Relaxed crystal structures

Fe2RuGe7 (I4/mmm), relaxed in r2SCAN:
{"group": "I4/mmm", "cell": {"a": 8.451, "c": 8.524}, "sites": [["Ru", "4e", 0, 0, 0.3407], ["Fe", "8i", 0.3469, 0, 0], ["Ge", "8j", 0.2421, 0.5, 0], ["Ge", "4d", 0, 0.5, 0.25], ["Ge", "16m", 0.164, 0.164, 0.1547]]}

Ca2Fe3RuGe4 (P1), relaxed in r2SCAN:
{"group": "P1", "cell": {"a": 5.649, "b": 5.652, "c": 6.103, "alpha": 63.01, "beta": 89.16, "gamma": 89.43}, "sites": [["Ca", "1a", 0, 0, 0], ["Ca", "1a", 0.4987, 0.5035, 0.9941], ["Fe", "1a", 0.233, 0.0197, 0.4994], ["Fe", "1a", 0.2512, 0.4856, 0.4953], ["Fe", "1a", 0.7615, 0.0025, 0.4971], ["Ru", "1a", 0.7476, 0.5007, 0.4976], ["Ge", "1a", 0.0026, 0.6163, 0.7534], ["Ge", "1a", 0.4957, 0.8798, 0.249], ["Ge", "1a", 0.5067, 0.1165, 0.7615], ["Ge", "1a", 0.9917, 0.3923, 0.2262]]}

Ca2Fe3RuSi4 (P1), relaxed in r2SCAN:
{"group": "P1", "cell": {"a": 5.581, "b": 5.587, "c": 5.859, "alpha": 89.39, "beta": 62.07, "gamma": 89.83}, "sites": [["Ca", "1a", 0, 0, 0], ["Ca", "1a", 0.4987, 0.5045, 0.0036], ["Fe", "1a", 0.5123, 0.7518, 0.5026], ["Fe", "1a", 0.9854, 0.7645, 0.5015], ["Fe", "1a", 0.9989, 0.2427, 0.5015], ["Ru", "1a", 0.4982, 0.2542, 0.5023], ["Si", "1a", 0.1226, 0.5039, 0.7516], ["Si", "1a", 0.382, 0.001, 0.2481], ["Si", "1a", 0.6121, 0.0094, 0.7661], ["Si", "1a", 0.8806, 0.4954, 0.2431]]}

Li4Co4RuSi (P2/m), relaxed in PBEsol:
{"group": "P2/m", "cell": {"a": 6.13, "b": 2.432, "c": 8.188, "beta": 110.81}, "sites": [["Li", "2m", 0.0694, 0, 0.2984], ["Li", "2m", 0.3152, 0, 0.8938], ["Co", "2n", 0.2146, 0.5, 0.5796], ["Co", "2n", 0.3901, 0.5, 0.227], ["Ru", "1b", 0, 0.5, 0], ["Si", "1g", 0.5, 0, 0.5]]}

Ca2Co3RuGa3Ge (Pmm2), relaxed in r2SCAN:
{"group": "Pmm2", "cell": {"a": 4.102, "b": 4.096, "c": 10.159}, "sites": [["Co", "1a", 0, 0, 0], ["Co", "1d", 0.5, 0.5, -0.0007], ["Co", "1a", 0, 0, 0.504], ["Ru", "1d", 0.5, 0.5, 0.5032], ["Ga", "1c", 0.5, 0, 0.115], ["Ga", "1b", 0, 0.5, 0.8851], ["Ga", "1c", 0.5, 0, 0.376], ["Ge", "1b", 0, 0.5, 0.6235], ["Ca", "1b", 0, 0.5, 0.2456], ["Ca", "1c", 0.5, 0, 0.7554]]}

Sr2Fe3RuSi4 (P1), relaxed in r2SCAN:
{"group": "P1", "cell": {"a": 5.72, "b": 5.726, "c": 6.047, "alpha": 89.4, "beta": 62.31, "gamma": 89.75}, "sites": [["Sr", "1a", 0, 0, 0], ["Sr", "1a", 0.4986, 0.5081, 0.0045], ["Fe", "1a", 0.5125, 0.7545, 0.5035], ["Fe", "1a", 0.9838, 0.7691, 0.5022], ["Fe", "1a", 0.999, 0.242, 0.5032], ["Ru", "1a", 0.4995, 0.2539, 0.5026], ["Si", "1a", 0.1351, 0.5037, 0.7293], ["Si", "1a", 0.375, 0.0042, 0.2641], ["Si", "1a", 0.619, 0.0127, 0.7513], ["Si", "1a", 0.8698, 0.4951, 0.266]]}

Ba2Fe3RuGe4 (C2), relaxed in r2SCAN:
{"group": "C2", "cell": {"a": 6.635, "b": 11.906, "c": 6.349, "beta": 120.93}, "sites": [["Ba", "2a", 0, 0, 0], ["Ba", "2b", 0, 0.7442, 0.5], ["Ru", "2a", 0, 0.3751, 0], ["Fe", "2a", 0, 0.61, 0], ["Fe", "2b", 0, 0.1362, 0.5], ["Fe", "2b", 0, 0.3542, 0.5], ["Ge", "4c", 0.3158, -0.006, 0.6376], ["Ge", "4c", 0.3033, 0.7439, 0.1203]]}

Sr2Fe3RuSi4 (P4/nmm), relaxed in r2SCAN:
{"group": "P4/nmm", "origin": 1, "cell": {"a": 4.167, "c": 20.778}, "sites": [["Ru", "2a", 0, 0, 0], ["Fe", "2b", 0, 0, 0.5], ["Fe", "4f", 0, 0, 0.2514], ["Si", "2c", 0, 0.5, 0.0517], ["Si", "2c", 0, 0.5, 0.196], ["Si", "2c", 0, 0.5, 0.6975], ["Si", "2c", 0, 0.5, 0.5496], ["Sr", "2c", 0, 0.5, 0.8758], ["Sr", "2c", 0, 0.5, 0.3757]]}

Ba3Fe4Ru2Ge6 (I4/mmm), relaxed in r2SCAN:
{"group": "I4/mmm", "cell": {"a": 4.313, "c": 34.706}, "sites": [["Ba", "2a", 0, 0, 0], ["Ba", "4e", 0, 0, 0.3312], ["Ru", "4d", 0, 0.5, 0.25], ["Fe", "8g", 0, 0.5, 0.0829], ["Ge", "4e", 0, 0, 0.4475], ["Ge", "4e", 0, 0, 0.1169], ["Ge", "4e", 0, 0, 0.2191]]}

BaSr2Fe4Ru2Ge6 (I4/mmm), relaxed in r2SCAN:
{"group": "I4/mmm", "cell": {"a": 4.259, "c": 33.132}, "sites": [["Ba", "2a", 0, 0, 0], ["Sr", "4e", 0, 0, 0.3283], ["Ru", "4d", 0, 0.5, 0.25], ["Fe", "8g", 0, 0.5, 0.0891], ["Ge", "4e", 0, 0, 0.4454], ["Ge", "4e", 0, 0, 0.1265], ["Ge", "4e", 0, 0, 0.2154]]}

Ca3Fe4Ru2Si6 (C2/m), relaxed in r2SCAN:
{"group": "C2/m", "cell": {"a": 30.671, "b": 4.009, "c": 4.021, "beta": 96.59}, "sites": [["Ca", "2a", 0, 0, 0], ["Ca", "4i", 0.3325, 0, 0.324], ["Fe", "4i", 0.0839, 0, 0.6093], ["Fe", "4i", 0.4163, 0, 0.9346], ["Ru", "4i", 0.25, 0, 0.7494], ["Si", "4i", 0.1268, 0, 0.146], ["Si", "4i", 0.2101, 0, 0.2143], ["Si", "4i", 0.4592, 0, 0.4699]]}

SrCaFe3RuSi4 (P4/nmm), relaxed in r2SCAN:
{"group": "P4/nmm", "origin": 1, "cell": {"a": 4.065, "c": 20.661}, "sites": [["Ru", "2a", 0, 0, 0], ["Fe", "2b", 0, 0, 0.5], ["Fe", "4f", 0, 0, 0.2568], ["Si", "2c", 0, 0.5, 0.0568], ["Si", "2c", 0, 0.5, 0.1949], ["Si", "2c", 0, 0.5, 0.6811], ["Si", "2c", 0, 0.5, 0.5592], ["Sr", "2c", 0, 0.5, 0.8722], ["Ca", "2c", 0, 0.5, 0.3781]]}

Sr2Ca2Fe6Ru2GeSi7 (P4mm), relaxed in r2SCAN:
{"group": "P4mm", "cell": {"a": 4.071, "c": 20.798}, "sites": [["Ru", "2c", 0.5, 0, 0], ["Fe", "2c", 0.5, 0, 0.2547], ["Fe", "2c", 0.5, 0, 0.4971], ["Fe", "2c", 0.5, 0, 0.7454], ["Si", "1a", 0, 0, 0.0562], ["Si", "1a", 0, 0, 0.1933], ["Ca", "1a", 0, 0, 0.3748], ["Ge", "1a", 0, 0, 0.5616], ["Si", "1a", 0, 0, 0.6853], ["Sr", "1a", 0, 0, 0.8734], ["Sr", "1b", 0.5, 0.5, 0.1268], ["Si", "1b", 0.5, 0.5, 0.3163], ["Si", "1b", 0.5, 0.5, 0.4372], ["Ca", "1b", 0.5, 0.5, 0.6242], ["Si", "1b", 0.5, 0.5, 0.8069], ["Si", "1b", 0.5, 0.5, 0.9438]]}

BaFeRuGe2 (I-4m2), relaxed in r2SCAN:
{"group": "I-4m2", "cell": {"a": 4.038, "c": 12.97}, "sites": [["Ba", "2a", 0, 0, 0], ["Fe", "2c", 0, 0.5, 0.25], ["Ru", "2d", 0, 0.5, 0.75], ["Ge", "4e", 0, 0, 0.3555]]}

SrCaFe3RuSi4 (P4/nmm), relaxed in PBEsol:
{"group": "P4/nmm", "origin": 1, "cell": {"a": 4.024, "c": 19.678}, "sites": [["Ru", "2a", 0, 0, 0], ["Fe", "2b", 0, 0, 0.5], ["Fe", "4f", 0, 0, 0.2609], ["Si", "2c", 0, 0.5, 0.0608], ["Si", "2c", 0, 0.5, 0.2088], ["Si", "2c", 0, 0.5, 0.6869], ["Si", "2c", 0, 0.5, 0.5523], ["Sr", "2c", 0, 0.5, 0.8653], ["Ca", "2c", 0, 0.5, 0.3807]]}
